Relaxed structures: F-43m GaAs(110) on I4/mmm Ba2ZrO4(001)

3 cells of GaAs(110) on 4 of Ba2ZrO4(001), with [001] along [1-10]; the film is strained by +4.7% and −1.3% in the plane and −1.2% along its normal. The learned potential PET-MAD placed the film on the substrate, for up to three pairs of terminations. DFT then relaxed up to 6 Å on each side of the interface, with the rest of the substrate held and the rest of the film rigid, and the same atoms of each slab alone.

The interface (36 As, 24 Ba, 36 Ga, 48 O and 12 Zr atoms), relaxed in r2SCAN+rVV10:
156
Lattice="4.1816 4.1816 0 -8.3632 8.3632 0 0 0 56" pbc="T T F"
O -0.012 4.186 6.811
O 4.17 4.186 6.811
O -4.193 8.367 6.811
O -0.012 8.367 6.811
Ba -2.087 2.093 6.929
Ba 2.094 2.093 6.929
Ba -6.269 6.275 6.929
Ba -2.087 6.275 6.929
Zr -0.003 0.002 8.875
O -0.007 2.093 8.881
Zr -4.185 4.184 8.875
O -2.095 4.179 8.879
Zr -0.003 4.184 8.875
O 2.086 4.179 8.879
O -4.188 6.275 8.881
O -0.007 6.275 8.881
O -6.277 8.36 8.879
Zr -4.185 8.366 8.875
O -2.095 8.36 8.879
O -4.188 10.457 8.881
Ba 2.088 2.091 10.884
Ba -2.094 6.273 10.884
Ba 2.088 6.273 10.884
Ba -2.094 10.454 10.884
O -0.005 0.008 11.026
O -4.187 4.19 11.026
O -0.005 4.19 11.026
O -4.187 8.371 11.026
O -2.091 2.091 13.489
O 2.091 2.091 13.489
O -6.272 6.272 13.489
O -2.091 6.272 13.489
Ba 0 0 13.625
Ba -4.182 4.182 13.625
Ba 0 4.182 13.625
Ba -4.182 8.363 13.625
Zr -2.091 2.091 15.607
O 0 2.091 15.607
Zr 2.091 2.091 15.607
O -2.091 4.182 15.607
O 2.091 4.182 15.607
Zr -6.272 6.272 15.607
O -4.182 6.272 15.607
Zr -2.091 6.272 15.607
O 0 6.272 15.607
O -6.272 8.363 15.607
O -2.091 8.363 15.607
O -4.182 10.454 15.607
Ba 0 0 17.59
Ba -4.182 4.182 17.59
Ba 0 4.182 17.59
Ba -4.182 8.363 17.59
O -2.091 2.091 17.726
O 2.091 2.091 17.726
O -6.272 6.272 17.726
O -2.091 6.272 17.726
O -4.268 8.27 20.123
O -0.042 0.211 20.241
O -3.943 4.13 20.186
O -0.012 4.063 20.289
Ba -6.249 6.331 20.337
Ba -2.123 6.282 20.328
Ba -6.25 10.405 20.343
Ba -2.07 2.079 20.364
O -2.056 8.371 22.071
O -4.181 10.471 22.085
Zr -4.16 4.19 22.333
Zr 0.021 4.172 22.267
O -4.14 6.276 22.311
O -6.252 8.397 22.341
Zr -4.143 8.389 22.267
Zr 0.012 0.012 22.425
O 0.024 6.227 22.355
O 2.064 4.202 22.493
O -2.029 4.182 22.575
O 0.019 2.137 22.692
Ba -2.069 6.404 24.337
O -0.255 8.278 24.312
O -3.979 8.526 24.284
Ba -6.078 10.383 24.383
Ba -2.061 10.418 24.354
O -4.137 12.131 24.369
Ba -2.185 2.187 24.534
O 0.138 4.71 25.235
Ga -0.175 4.368 27.025
As 0.226 1.934 27.193
As -2.618 4.766 27.224
As -5.345 7.588 27.321
Ga -3.097 6.997 27.928
Ga -5.927 9.824 27.967
As 0.957 5.502 29.093
Ga -0.792 1.094 29.251
Ga -3.458 3.752 29.269
Ga -6.338 6.574 29.332
As -1.723 8.344 29.357
As -4.569 11.193 29.373
Ga -0.011 4.529 31.188
As 0.274 2.072 31.261
As -2.468 4.817 31.267
Ga -2.835 7.252 31.299
As -5.275 7.63 31.291
Ga -5.656 10.067 31.308
Ga -0.744 1.01 33.24
Ga -3.531 3.798 33.24
As 0.999 5.54 33.24
Ga -6.319 6.585 33.24
As -1.789 8.328 33.24
As -4.577 11.116 33.24
As 0.302 2.055 35.213
Ga -0.047 4.495 35.213
As -2.486 4.843 35.213
Ga -2.834 7.282 35.213
As -5.274 7.631 35.213
Ga -5.622 10.07 35.213
Ga -0.744 1.01 37.186
Ga -3.531 3.798 37.186
As 0.999 5.54 37.186
Ga -6.319 6.585 37.186
As -1.789 8.328 37.186
As -4.577 11.116 37.186
As 0.302 2.055 39.159
Ga -0.047 4.495 39.159
As -2.486 4.843 39.159
Ga -2.834 7.282 39.159
As -5.274 7.631 39.159
Ga -5.622 10.07 39.159
Ga -0.744 1.01 41.133
Ga -3.531 3.798 41.133
As 0.999 5.54 41.133
Ga -6.319 6.585 41.133
As -1.789 8.328 41.133
As -4.577 11.116 41.133
As 0.302 2.055 43.106
Ga -0.047 4.495 43.106
As -2.486 4.843 43.106
Ga -2.834 7.282 43.106
As -5.274 7.631 43.106
Ga -5.622 10.07 43.106
Ga -0.75 1.001 45.063
Ga -3.538 3.789 45.063
As 0.984 5.521 45.09
Ga -6.325 6.576 45.063
As -1.804 8.309 45.09
As -4.592 11.097 45.09
As 0.313 2.061 47.041
As -2.475 4.849 47.041
As -5.262 7.637 47.041
Ga -0.035 4.5 47.128
Ga -2.822 7.288 47.128
Ga -5.61 10.075 47.128
Ga 3.151 4.904 48.557
Ga 0.364 7.691 48.557
Ga -2.424 10.479 48.557
As 0.892 5.432 49.226
As -1.895 8.219 49.226
As -4.683 11.007 49.226

The strained slab of F-43m GaAs(110) alone (36 As and 36 Ga atoms), relaxed in r2SCAN+rVV10:
72
Lattice="4.1816 4.1816 0 -8.3632 8.3632 0 0 0 35.84" pbc="T T F"
As 0.234 1.954 6.868
As -2.554 4.742 6.867
As -5.342 7.529 6.868
Ga -0.296 4.213 7.536
Ga -3.083 7.002 7.536
Ga -5.871 9.789 7.537
Ga -0.695 1.022 8.964
Ga -3.481 3.81 8.964
Ga -6.27 6.597 8.965
As 1.047 5.553 9.051
As -1.74 8.339 9.052
As -4.529 11.128 9.052
As 0.323 2.043 11.003
Ga -0.016 4.492 11.029
As -2.464 4.831 11.003
Ga -2.803 7.28 11.03
As -5.251 7.619 11.003
Ga -5.592 10.067 11.03
Ga -0.707 1.016 12.987
Ga -3.494 3.804 12.987
As 1.036 5.546 12.987
Ga -6.282 6.592 12.987
As -1.752 8.334 12.987
As -4.54 11.122 12.987
As 0.339 2.062 14.96
Ga -0.01 4.501 14.96
As -2.449 4.849 14.96
Ga -2.797 7.289 14.96
As -5.237 7.637 14.96
Ga -5.585 10.076 14.96
Ga -0.707 1.016 16.934
Ga -3.494 3.804 16.934
As 1.036 5.546 16.934
Ga -6.282 6.592 16.934
As -1.752 8.334 16.934
As -4.54 11.122 16.934
As 0.339 2.062 18.907
Ga -0.01 4.501 18.907
As -2.449 4.849 18.907
Ga -2.797 7.289 18.907
As -5.237 7.637 18.907
Ga -5.585 10.076 18.907
Ga -0.707 1.016 20.88
Ga -3.494 3.804 20.88
As 1.036 5.546 20.88
Ga -6.282 6.592 20.88
As -1.752 8.334 20.88
As -4.54 11.122 20.88
As 0.339 2.062 22.853
Ga -0.01 4.501 22.853
As -2.449 4.849 22.853
Ga -2.797 7.289 22.853
As -5.237 7.637 22.853
Ga -5.585 10.076 22.853
Ga -0.713 1.007 24.811
Ga -3.501 3.795 24.811
As 1.021 5.528 24.838
Ga -6.288 6.583 24.811
As -1.767 8.316 24.838
As -4.555 11.103 24.838
As 0.35 2.067 26.789
As -2.438 4.855 26.789
As -5.225 7.643 26.789
Ga 0.002 4.506 26.876
Ga -2.785 7.294 26.876
Ga -5.573 10.082 26.876
Ga 3.189 4.91 28.304
Ga 0.401 7.698 28.304
Ga -2.387 10.486 28.304
As 0.929 5.438 28.973
As -1.858 8.226 28.973
As -4.646 11.014 28.973
